Relaxed point defects in Ca4Ta6O19 (I23)

Each is one defect in a periodic cell, named by the atoms that it adds and removes. Nearby atoms may have rearranged, and its site needn't be the most stable one. Unless it was free, the lattice is the bulk crystal's, which may come from another functional.

N in place of one O atom (Ca16NO75Ta24, charge +2, atomic moments summing to 0.7 μB), loosely relaxed in r2SCAN:
116
Lattice="-9.2567 -9.2567 0 -9.2567 0 -9.2567 0 -9.2567 -9.2567" pbc="T T T"
Ca -17.542 -16.96 -17.363
O -13.898 -13.814 -17.173
Ca -10.588 -10.518 -17.222
O -9.519 -11.947 -15.517
O -9.038 -6.61 -15.454
Ca -12.495 -15.099 -15.16
Ca -15.159 -12.579 -15.18
O -9.349 -9.282 -15.202
O -7.257 -10.852 -14.403
O -11.155 -7.681 -13.96
O -17.198 -13.892 -13.884
O -10.546 -13.907 -13.9
Ta -9.344 -10.848 -13.946
Ta -12.351 -9.218 -13.871
Ta -9.164 -7.769 -13.897
O -7.125 -7.811 -13.882
O -13.901 -13.92 -13.837
O -13.865 -10.541 -13.816
Ta -6.182 -9.514 -13.718
O -11.238 -10.833 -13.591
O -9.044 -9.322 -12.655
Ca -15.352 -15.116 -12.6
Ca -12.676 -12.573 -12.466
Ta -9.29 -13.926 -12.357
O -8.947 -11.94 -12.405
O -9.257 -6.646 -12.296
Ta -9.284 -4.648 -12.339
O -3.223 -8.923 -12.057
O -6.259 -9.535 -11.853
O -15.424 -9.448 -11.808
O -12.27 -9.024 -11.837
O -7.672 -14.093 -11.241
O -10.837 -13.596 -11.231
O -7.644 -4.77 -11.221
O -10.855 -4.46 -11.238
O -4.914 -7.233 -10.89
O -4.399 -11.162 -10.784
Ca -10.656 -17.227 -10.683
O -13.676 -11.17 -10.705
Ta -13.764 -9.233 -10.715
Ta -4.593 -9.218 -10.705
O -14.164 -7.304 -10.738
Ca -8.034 -10.586 -10.609
O -13.883 -13.805 -10.475
Ca -17.267 -10.558 -10.524
Ca -10.499 -7.849 -10.494
O -11.921 -15.445 -9.514
O -6.592 -12.218 -9.471
O -11.93 -6.177 -9.49
O -6.595 -2.974 -9.384
O -9.258 -15.109 -9.275
Ta -7.697 -13.798 -9.292
O -9.25 -12.546 -9.27
O -9.205 -9.218 -9.282
O -3.318 -9.168 -9.269
O -0.118 -9.214 -9.331
Ta -4.653 -6.112 -9.315
O -9.252 -5.882 -9.273
Ta -7.704 -4.574 -9.28
O -9.255 -3.315 -9.271
Ta -10.814 -13.876 -9.247
Ta -4.611 -12.272 -9.178
O -12.501 -9.171 -9.183
O -5.906 -9.139 -9.196
Ta -13.903 -6.081 -9.239
Ta -10.792 -4.614 -9.235
Ta -13.884 -12.275 -9.075
O -6.605 -15.411 -9.01
O -11.904 -12.272 -8.981
N -15.324 -9.253 -9.007
O -6.599 -6.18 -9.04
O -11.899 -3.001 -9.047
Ca -10.373 -10.65 -7.992
Ca -7.911 -7.92 -7.972
O -4.658 -4.584 -7.906
O -15.682 -9.048 -7.734
O -13.555 -7.21 -7.652
O -4.386 -7.203 -7.658
O -4.811 -11.144 -7.633
Ta -13.618 -9.141 -7.557
Ta -4.671 -9.13 -7.64
O -14.095 -11.119 -7.541
O -10.813 -14.106 -7.281
O -7.659 -13.642 -7.296
O -10.85 -4.849 -7.29
O -7.662 -4.44 -7.28
O -12.009 -9.703 -6.636
O -3.039 -9.389 -6.561
O -6.204 -9.003 -6.517
Ta -9.208 -13.886 -6.164
O -9.456 -11.927 -6.174
O -9.103 -6.648 -6.247
Ta -9.227 -4.665 -6.183
O -9.236 -9.305 -5.89
Ca -3.245 -5.927 -5.878
Ca -5.908 -3.472 -5.948
O -14.002 -8.586 -5.501
O -11.325 -7.766 -4.86
O -7.255 -10.856 -4.776
Ta -12.305 -9.495 -4.687
Ta -9.338 -7.755 -4.668
Ta -9.217 -10.837 -4.583
O -7.972 -4.698 -4.65
O -4.63 -4.716 -4.586
O -1.257 -4.694 -4.613
Ta -6.171 -9.269 -4.5
O -4.616 -7.964 -4.548
O -7.35 -7.723 -4.368
O -4.599 -1.498 -4.405
O -11.228 -11.003 -4.338
O -9.365 -9.289 -3.336
Ca -5.988 -5.99 -3.326
Ca -3.42 -3.4 -3.217
O -9.521 -6.62 -3.056
O -9.015 -11.939 -3.004
O -4.627 -4.576 -1.25

N in place of one O atom (Ca16NO75Ta24, atomic moments summing to 0.7 μB), loosely relaxed in r2SCAN:
116
Lattice="-9.2567 -9.2567 0 -9.2567 0 -9.2567 0 -9.2567 -9.2567" pbc="T T T"
Ca -17.132 -17.252 -17.289
O -13.879 -13.871 -17.24
Ca -10.539 -10.566 -17.19
O -9.486 -11.938 -15.474
N -8.97 -6.63 -15.519
Ca -12.584 -15.19 -15.182
Ca -15.167 -12.558 -15.19
O -9.334 -9.314 -15.142
O -7.292 -10.863 -14.107
O -11.239 -7.654 -14.147
O -13.899 -17.229 -13.892
O -17.224 -13.928 -13.895
O -13.89 -13.888 -13.881
O -10.529 -13.907 -13.873
Ta -9.272 -10.838 -13.883
O -13.889 -10.543 -13.898
Ta -12.347 -9.28 -13.899
Ta -6.185 -9.265 -13.894
Ta -9.291 -7.757 -13.848
O -7.312 -7.66 -13.707
O -11.252 -10.878 -13.639
Ca -15.22 -15.189 -12.597
Ca -12.584 -12.604 -12.561
O -9.24 -9.3 -12.57
Ta -9.258 -13.896 -12.321
O -9.047 -11.933 -12.267
O -9.51 -6.61 -12.279
Ta -9.299 -4.632 -12.332
O -15.474 -9.492 -11.912
O -6.238 -9.454 -11.92
O -12.289 -9.016 -11.924
O -3.039 -9.011 -11.91
O -7.646 -14.104 -11.235
O -10.868 -13.681 -11.222
O -7.678 -4.848 -11.233
O -10.866 -4.404 -11.218
O -4.404 -11.214 -10.866
O -14.11 -7.273 -10.856
O -4.866 -7.267 -10.861
O -13.641 -11.226 -10.842
Ta -13.881 -9.247 -10.81
Ta -4.637 -9.241 -10.809
Ca -17.228 -10.58 -10.602
Ca -7.972 -10.545 -10.586
Ca -10.571 -17.216 -10.548
O -13.884 -13.88 -10.536
Ca -10.573 -7.948 -10.542
O -11.921 -15.492 -9.469
O -6.598 -12.271 -9.512
O -11.913 -6.221 -9.474
O -6.603 -3.028 -9.479
O -9.249 -15.157 -9.29
Ta -10.803 -13.908 -9.252
Ta -7.711 -13.854 -9.258
O -9.266 -12.6 -9.261
Ta -13.885 -12.338 -9.254
Ta -4.624 -12.327 -9.27
O -12.596 -9.251 -9.26
O -9.259 -9.251 -9.256
O -15.156 -9.235 -9.259
O -5.914 -9.243 -9.261
O -3.357 -9.236 -9.264
Ta -13.889 -6.161 -9.259
Ta -4.642 -6.171 -9.256
Ta -7.716 -4.624 -9.265
O -9.261 -3.348 -9.254
O -9.254 -0.021 -9.274
O -9.265 -5.906 -9.245
Ta -10.81 -4.628 -9.228
O -6.602 -15.457 -9.031
O -11.907 -12.314 -8.998
O -6.613 -6.226 -9.036
O -11.908 -3.017 -9.034
Ca -10.567 -10.563 -7.968
O -4.642 -4.629 -7.971
Ca -7.959 -7.953 -7.946
O -14.101 -11.224 -7.664
O -4.859 -11.224 -7.672
Ta -4.635 -9.25 -7.716
Ta -13.87 -9.249 -7.71
O -13.668 -7.273 -7.66
O -4.416 -7.277 -7.655
O -10.821 -14.184 -7.265
O -7.641 -13.587 -7.289
O -10.861 -4.855 -7.267
O -7.661 -4.409 -7.28
O -12.28 -9.468 -6.602
O -3.035 -9.49 -6.612
O -15.48 -9.052 -6.613
O -6.232 -9.033 -6.606
O -9.512 -11.872 -6.251
Ta -9.223 -13.874 -6.17
O -9.031 -6.62 -6.22
Ta -9.242 -4.661 -6.162
O -9.252 -9.248 -5.902
Ca -3.335 -5.928 -5.939
Ca -5.933 -3.324 -5.944
O -7.282 -10.856 -4.855
O -11.231 -7.654 -4.845
Ta -9.264 -10.811 -4.659
Ta -12.346 -9.243 -4.624
Ta -6.184 -9.249 -4.633
O -4.63 -7.988 -4.633
Ta -9.259 -7.718 -4.598
O -7.973 -4.645 -4.617
O -4.63 -4.619 -4.631
O -1.28 -4.574 -4.622
O -4.636 -1.277 -4.633
O -11.239 -10.834 -4.39
O -7.278 -7.652 -4.396
O -9.249 -9.261 -3.344
Ca -5.935 -5.918 -3.323
Ca -3.324 -3.312 -3.332
O -9.029 -11.922 -3.056
O -9.478 -6.618 -3.002
O -4.621 -4.62 -1.288

N in place of one O atom (Ca32NO151Ta48, charge -1), loosely relaxed in r2SCAN:
232
Lattice="9.2567 9.2567 -9.2567 9.2567 9.2567 9.2567 9.2567 -9.2567 -9.2567" pbc="T T T"
N 18.743 2.65 -15.562
O 16.507 1.588 -14.083
Ta 18.502 1.573 -14.016
Ta 15.431 -0.018 -13.871
O 13.878 1.264 -13.866
O 13.894 4.623 -13.886
O 16.521 -1.625 -13.638
Ca 12.584 3.318 -12.582
Ca 21.814 3.315 -12.595
Ta 18.509 4.614 -12.373
O 18.312 2.661 -12.343
O 12.281 -0.23 -11.902
O 15.484 0.214 -11.898
O 20.113 4.418 -11.235
O 16.922 4.843 -11.237
O 14.12 -1.977 -10.858
O 13.658 1.971 -10.856
O 14.106 7.278 -10.859
O 23.366 7.288 -10.852
Ta 13.883 -0.005 -10.798
Ca 17.249 1.308 -10.627
O 13.889 4.623 -10.538
O 23.144 4.637 -10.532
O 11.924 -3.014 -9.515
O 15.865 3.017 -9.491
O 11.912 6.222 -9.476
O 21.168 6.24 -9.477
Ta 10.804 -4.6 -9.261
Ta 13.89 -3.079 -9.256
O 12.604 -0.001 -9.25
O 18.51 0.007 -9.262
Ta 13.892 3.073 -9.258
O 9.257 3.35 -9.256
O 18.519 3.347 -9.267
Ta 16.97 4.618 -9.267
Ta 20.063 4.636 -9.272
O 18.512 5.906 -9.257
Ta 13.889 6.17 -9.261
O 15.162 9.25 -9.258
O 18.509 9.25 -9.257
O 15.159 -0.005 -9.249
Ta 10.807 4.622 -9.246
O 9.261 5.907 -9.246
Ta 23.144 6.185 -9.25
O 11.91 -6.208 -9.046
O 11.914 3.024 -9.031
O 21.168 3.035 -9.037
O 15.864 6.222 -9.043
Ca 17.203 -1.296 -7.959
Ca 19.814 1.313 -7.959
O 13.892 4.623 -7.98
O 23.145 4.634 -7.976
Ca 17.206 7.945 -7.957
Ca 19.817 10.557 -7.953
Ca 7.962 -1.307 -7.946
Ca 10.552 1.306 -7.939
Ca 7.981 7.948 -7.912
O 13.661 -1.979 -7.655
Ta 13.881 -0.003 -7.704
O 14.111 1.975 -7.654
O 13.669 7.275 -7.661
O 22.918 7.288 -7.652
Ta 13.885 9.252 -7.705
Ta 23.148 9.267 -7.7
O 7.649 -4.757 -7.303
O 10.878 -4.323 -7.312
O 7.657 4.405 -7.277
O 16.915 4.4 -7.289
O 10.858 4.844 -7.274
O 20.113 4.85 -7.287
O 15.481 -0.224 -6.598
O 12.286 0.228 -6.598
O 15.486 9.036 -6.605
O 24.74 9.023 -6.592
O 12.286 9.457 -6.603
O 21.544 9.486 -6.599
Ta 9.305 -4.709 -6.187
O 9.036 -2.612 -6.247
O 18.734 2.647 -6.232
O 9.475 2.653 -6.221
Ta 9.254 4.638 -6.159
Ta 18.516 4.626 -6.182
O 9.03 6.589 -6.189
O 18.285 6.603 -6.234
O 18.735 11.909 -6.228
Ca 5.986 -5.909 -5.933
Ca 12.561 -3.31 -5.909
O 9.258 0.011 -5.911
Ca 5.934 3.322 -5.932
Ca 15.193 3.325 -5.933
Ca 12.576 5.936 -5.929
Ca 21.833 5.93 -5.932
O 9.227 9.208 -5.91
O 18.511 9.258 -5.912
Ca 15.184 12.576 -5.934
O 20.484 7.654 -4.858
O 16.534 10.855 -4.85
O 11.239 -1.586 -4.837
O 7.274 1.606 -4.843
O 16.537 1.6 -4.848
O 11.227 7.645 -4.836
Ta 9.252 -1.582 -4.664
O 7.985 -4.591 -4.646
O 10.573 -4.569 -4.63
O 13.884 -1.275 -4.62
Ta 6.178 0.003 -4.629
Ta 12.332 0.009 -4.621
Ta 15.429 0.001 -4.621
O 13.888 1.285 -4.62
Ta 9.253 1.537 -4.622
Ta 18.512 1.549 -4.628
O 7.973 4.608 -4.612
O 10.537 4.618 -4.613
O 13.883 4.628 -4.63
O 17.235 4.626 -4.636
O 19.788 4.628 -4.634
Ta 9.249 7.719 -4.552
Ta 18.509 7.707 -4.635
O 13.887 7.97 -4.626
O 23.13 7.965 -4.623
Ta 12.318 9.25 -4.623
Ta 15.421 9.254 -4.626
Ta 21.591 9.254 -4.621
O 13.878 10.529 -4.628
Ta 18.508 10.803 -4.629
O 13.883 13.88 -4.624
O 17.237 13.886 -4.625
O 19.795 13.883 -4.625
O 7.27 -1.589 -4.401
O 16.536 -1.6 -4.402
O 11.235 1.609 -4.401
O 16.536 7.657 -4.409
O 11.227 10.824 -4.39
O 20.484 10.854 -4.402
O 9.255 0.001 -3.358
O 18.512 9.255 -3.353
Ca 5.948 -3.322 -3.332
Ca 12.582 3.325 -3.321
Ca 21.825 3.322 -3.326
Ca 5.928 5.913 -3.314
Ca 15.188 5.937 -3.326
O 9.262 9.22 -3.323
Ca 15.188 15.187 -3.317
Ta 9.256 4.603 -3.071
Ta 18.506 4.63 -3.074
Ta 18.515 13.883 -3.075
O 9.463 -2.647 -3.037
O 9.033 2.638 -3.009
O 18.292 2.651 -3.027
O 9.485 6.574 -2.988
O 18.732 6.607 -3.036
O 18.289 11.909 -3.028
O 3.026 -0.227 -2.654
O 15.486 9.481 -2.651
O 12.286 -0.21 -2.643
O 6.221 0.227 -2.65
O 15.485 0.226 -2.646
O 12.288 9.026 -2.646
O 10.862 4.385 -1.964
O 20.119 4.421 -1.991
O 7.655 4.835 -1.966
O 16.903 4.857 -1.991
O 20.114 13.663 -1.971
O 16.917 14.11 -1.97
O 4.403 1.975 -1.601
O 13.667 1.983 -1.59
O 14.094 7.288 -1.611
O 13.66 11.239 -1.603
Ta 4.625 -0.002 -1.549
Ta 13.885 0.007 -1.538
Ta 13.883 9.263 -1.549
Ca 10.541 -1.307 -1.333
Ca 7.951 1.296 -1.309
Ca 17.204 1.307 -1.298
O 4.642 4.628 -1.282
O 13.878 4.632 -1.277
Ca 10.561 7.957 -1.304
Ca 19.805 7.957 -1.31
Ca 17.206 10.566 -1.304
Ca 19.814 17.193 -1.315
O 6.606 3.019 -0.213
O 15.866 3.046 -0.217
O 11.906 6.231 -0.219
O 15.861 12.29 -0.22
O 3.346 0.006 0.002
O 12.609 0.01 0.009
O 15.166 0.014 0.009
Ta 4.627 3.082 -0.003
Ta 13.894 3.09 0.01
O 9.26 3.347 0.012
O 18.514 3.381 -0.032
Ta 7.709 4.623 0.007
Ta 10.81 4.628 0.005
Ta 16.97 4.653 0.01
O 9.258 5.9 0.01
O 18.517 5.938 -0.041
Ta 13.889 6.186 -0.007
O 12.605 9.267 0
O 15.161 9.264 0
O 18.51 9.268 -0.002
Ta 13.884 12.344 -0.004
Ta 16.966 13.89 0.009
O 18.509 18.497 -0.014
O 11.917 3.03 0.241
O 6.611 6.23 0.222
O 15.857 6.264 0.176
O 15.863 15.491 0.229
Ca 1.341 1.282 1.259
O 4.641 4.628 1.274
O 13.899 4.642 1.279
Ta 13.885 9.263 1.548
O 4.839 1.972 1.598
O 14.122 1.985 1.613
O 13.665 7.287 1.597
O 14.104 11.24 1.599
O 7.654 4.403 1.984
O 10.861 4.852 1.984
O 15.484 9.045 2.652
O 12.282 9.483 2.651
O 9.029 6.603 3.027
Ta 9.258 4.628 3.083
Ca 12.591 5.932 3.32
O 9.254 9.255 3.347
O 11.23 7.655 4.402
Ta 9.254 7.709 4.625
O 13.882 7.979 4.623
Ta 12.338 9.256 4.626
O 13.879 10.538 4.632
O 13.877 13.877 4.628
O 11.23 10.855 4.85
O 9.259 9.255 5.905
O 9.478 6.603 6.226
